Relaxed structures: P21/m Ta2Se3(10-1) on P42/mcm AgTaF6(001)

3 cells of Ta2Se3(10-1) on 4 of AgTaF6(001), with [010] along [100]; the film is strained by −0.1% and −3.4% in the plane and +1.3% along its normal. The learned potential PET-MAD placed the film on the substrate, for up to three pairs of terminations. DFT then relaxed up to 6 Å on each side of the interface, with the rest of the substrate held and the rest of the film rigid, and the same atoms of each slab alone.

The interface (16 Ag, 96 F, 36 Se and 40 Ta atoms), relaxed in r2SCAN+rVV10:
188
Lattice="9.9017 0 0 0 9.9017 0 0 0 43.2" pbc="T T F"
F 3.444 8.215 7.146
F 8.395 8.215 7.146
F 1.515 1.601 7.173
F 6.466 1.601 7.173
F 1.556 6.421 7.242
F 6.507 6.421 7.242
Ag 4.938 9.872 7.185
Ag 9.889 9.872 7.185
F 3.377 3.413 7.25
F 8.328 3.413 7.25
Ta 2.377 2.606 8.602
Ta 7.328 2.606 8.602
Ta 2.572 7.228 8.582
Ta 7.523 7.228 8.582
F 1.014 3.895 8.678
F 5.965 3.895 8.678
F 3.929 5.933 8.661
F 8.88 5.933 8.661
F 1.297 8.677 8.743
F 6.248 8.677 8.743
F 3.671 1.172 8.769
F 8.622 1.172 8.769
F 1.346 1.55 9.842
F 6.297 1.55 9.842
F 3.621 8.28 9.812
F 8.572 8.28 9.812
F 3.324 3.495 9.979
F 8.275 3.495 9.979
F 1.631 6.356 9.974
F 6.582 6.356 9.974
Ag 4.936 4.941 10.961
Ag 9.887 4.941 10.961
Ag 4.923 9.88 10.991
Ag 9.874 9.88 10.991
F 3.435 1.516 11.955
F 8.386 1.516 11.955
F 1.516 3.435 11.955
F 6.466 3.435 11.955
F 3.435 6.466 11.955
F 8.386 6.466 11.955
F 1.516 8.386 11.955
F 6.466 8.386 11.955
F 1.121 1.121 13.294
F 6.072 1.121 13.294
Ta 2.475 2.475 13.294
Ta 7.426 2.475 13.294
F 3.829 3.829 13.294
F 8.78 3.829 13.294
F 1.121 6.072 13.294
F 6.072 6.072 13.294
Ta 2.475 7.426 13.294
Ta 7.426 7.426 13.294
F 3.829 8.78 13.294
F 8.78 8.78 13.294
F 3.435 1.516 14.633
F 8.386 1.516 14.633
F 1.516 3.435 14.633
F 6.466 3.435 14.633
F 3.435 6.466 14.633
F 8.386 6.466 14.633
F 1.516 8.386 14.633
F 6.466 8.386 14.633
Ag 0 0 15.613
Ag 4.951 0 15.613
Ag 0 4.951 15.613
Ag 4.951 4.951 15.613
F 1.516 1.516 16.593
F 6.466 1.516 16.593
F 3.435 3.435 16.593
F 8.386 3.435 16.593
F 1.516 6.466 16.593
F 6.466 6.466 16.593
F 3.435 8.386 16.593
F 8.386 8.386 16.593
F 3.829 1.121 17.932
F 8.78 1.121 17.932
Ta 2.475 2.475 17.932
Ta 7.426 2.475 17.932
F 1.121 3.829 17.932
F 6.072 3.829 17.932
F 3.829 6.072 17.932
F 8.78 6.072 17.932
Ta 2.475 7.426 17.932
Ta 7.426 7.426 17.932
F 1.121 8.78 17.932
F 6.072 8.78 17.932
F 1.524 6.4 19.217
F 6.459 6.393 19.203
F 8.374 8.434 19.238
F 1.556 1.504 19.294
F 6.495 1.552 19.325
F 3.477 3.347 19.308
F 8.383 3.39 19.305
F 3.426 8.401 19.26
Ag 4.939 4.919 20.241
Ag 9.845 4.998 20.247
Ag 4.615 0.396 20.34
Ag 9.553 0.353 20.285
F 1.19 8.406 20.926
F 6.124 8.428 20.869
F 8.281 6.579 21.04
F 3.315 6.461 21.161
F 1.509 3.445 21.267
F 8.166 2.306 21.958
F 5.995 6.074 22.142
F 3.482 9.028 22.081
F 8.342 9.117 22.12
F 3.381 1.77 22.195
F 5.584 3.317 22.226
Ta 7.182 7.618 22.23
F 1.022 6.099 22.311
Ta 2.256 7.602 22.287
F 0.812 1.072 22.367
F 6.121 0.775 22.521
Ta 1.832 2.567 22.921
Ta 6.844 2.338 23.292
F 0.262 3.488 23.521
F 2.924 4.026 23.509
F 8.322 6.853 23.538
F 6.093 8.211 23.627
F 1.197 8.402 23.61
F 3.325 6.916 23.705
F 7.281 4.099 23.894
Ag 4.978 5.187 24.251
F 8.107 1.709 24.604
Ag 0.2 5.601 24.593
F 1.966 1.837 24.714
F 5.504 2.087 24.705
Se 5.186 6.523 26.446
Se 1.875 6.558 26.399
Se 0.208 9.688 26.424
Se 3.544 9.679 26.395
Se 8.453 6.561 26.471
Se 6.82 9.656 26.488
Se 0.214 3.592 26.825
Se 3.534 3.619 26.81
Se 6.837 3.637 26.934
Ta 1.889 1.677 27.206
Ta 5.189 1.693 27.238
Ta 8.459 1.671 27.266
Ta 1.875 8.422 28.117
Ta 5.139 8.415 28.142
Ta 8.501 8.427 28.17
Ta 3.498 5.942 28.301
Ta 6.816 5.947 28.336
Ta 0.252 5.957 28.325
Ta 0.223 2.754 29.305
Ta 3.525 2.755 29.288
Ta 6.817 2.745 29.357
Se 1.876 0.833 29.625
Se 5.159 0.822 29.648
Se 8.481 0.83 29.677
Se 0.244 7.844 30
Se 3.507 7.835 29.986
Se 6.814 7.856 29.992
Se 1.875 4.704 30.085
Se 5.163 4.71 30.098
Se 8.479 4.705 30.104
Se 0.217 2.564 32.422
Se 3.518 2.564 32.422
Se 6.819 2.564 32.422
Se 1.867 9.403 32.532
Se 5.168 9.403 32.532
Se 8.468 9.403 32.532
Se 0.218 6.505 32.782
Se 3.519 6.505 32.782
Se 6.82 6.505 32.782
Ta 1.869 4.555 33.09
Ta 5.169 4.555 33.09
Ta 8.47 4.555 33.09
Ta 1.868 1.381 34.223
Ta 5.168 1.381 34.223
Ta 8.469 1.381 34.223
Ta 0.216 8.786 34.352
Ta 3.517 8.786 34.352
Ta 6.817 8.786 34.352
Ta 0.214 5.601 35.135
Ta 3.515 5.601 35.135
Ta 6.815 5.601 35.135
Se 1.866 3.729 35.625
Se 5.167 3.729 35.625
Se 8.467 3.729 35.625
Se 1.869 7.463 35.996
Se 5.169 7.463 35.996
Se 8.47 7.463 35.996
Se 0.217 0.757 36.088
Se 3.518 0.757 36.088
Se 6.818 0.757 36.088

The strained slab of P21/m Ta2Se3(10-1) alone (36 Se and 24 Ta atoms), relaxed in r2SCAN+rVV10:
60
Lattice="9.9017 0 0 0 9.9017 0 0 0 23.04" pbc="T T F"
Se 1.843 6.55 6.615
Se 5.144 6.55 6.615
Se 8.444 6.55 6.615
Se 0.193 9.72 6.699
Se 3.493 9.72 6.699
Se 6.794 9.72 6.699
Se 0.193 3.552 7.129
Se 3.493 3.552 7.129
Se 6.794 3.552 7.129
Ta 1.843 1.655 7.626
Ta 5.144 1.655 7.626
Ta 8.444 1.655 7.626
Ta 1.842 8.393 8.372
Ta 5.143 8.393 8.372
Ta 8.444 8.393 8.372
Ta 0.193 5.939 8.508
Ta 3.493 5.939 8.508
Ta 6.794 5.939 8.508
Ta 0.192 2.735 9.648
Ta 3.493 2.735 9.648
Ta 6.793 2.735 9.648
Se 1.842 0.796 9.999
Se 5.143 0.796 9.999
Se 8.444 0.796 9.999
Se 0.192 7.812 10.213
Se 3.493 7.812 10.213
Se 6.793 7.812 10.213
Se 1.843 4.719 10.329
Se 5.143 4.719 10.329
Se 8.444 4.719 10.329
Se 0.192 2.565 12.682
Se 3.492 2.565 12.682
Se 6.793 2.565 12.682
Se 1.841 9.403 12.791
Se 5.142 9.403 12.791
Se 8.443 9.403 12.791
Se 0.193 6.505 13.041
Se 3.493 6.505 13.041
Se 6.794 6.505 13.041
Ta 1.843 4.556 13.35
Ta 5.144 4.556 13.35
Ta 8.444 4.556 13.35
Ta 1.842 1.381 14.483
Ta 5.142 1.381 14.483
Ta 8.443 1.381 14.483
Ta 0.19 8.786 14.612
Ta 3.491 8.786 14.612
Ta 6.792 8.786 14.612
Ta 0.188 5.601 15.394
Ta 3.489 5.601 15.394
Ta 6.789 5.601 15.394
Se 1.841 3.729 15.885
Se 5.141 3.729 15.885
Se 8.442 3.729 15.885
Se 0.191 0.757 16.348
Se 3.492 0.757 16.348
Se 6.792 0.757 16.348
Se 1.843 7.463 16.256
Se 5.143 7.463 16.256
Se 8.444 7.463 16.256
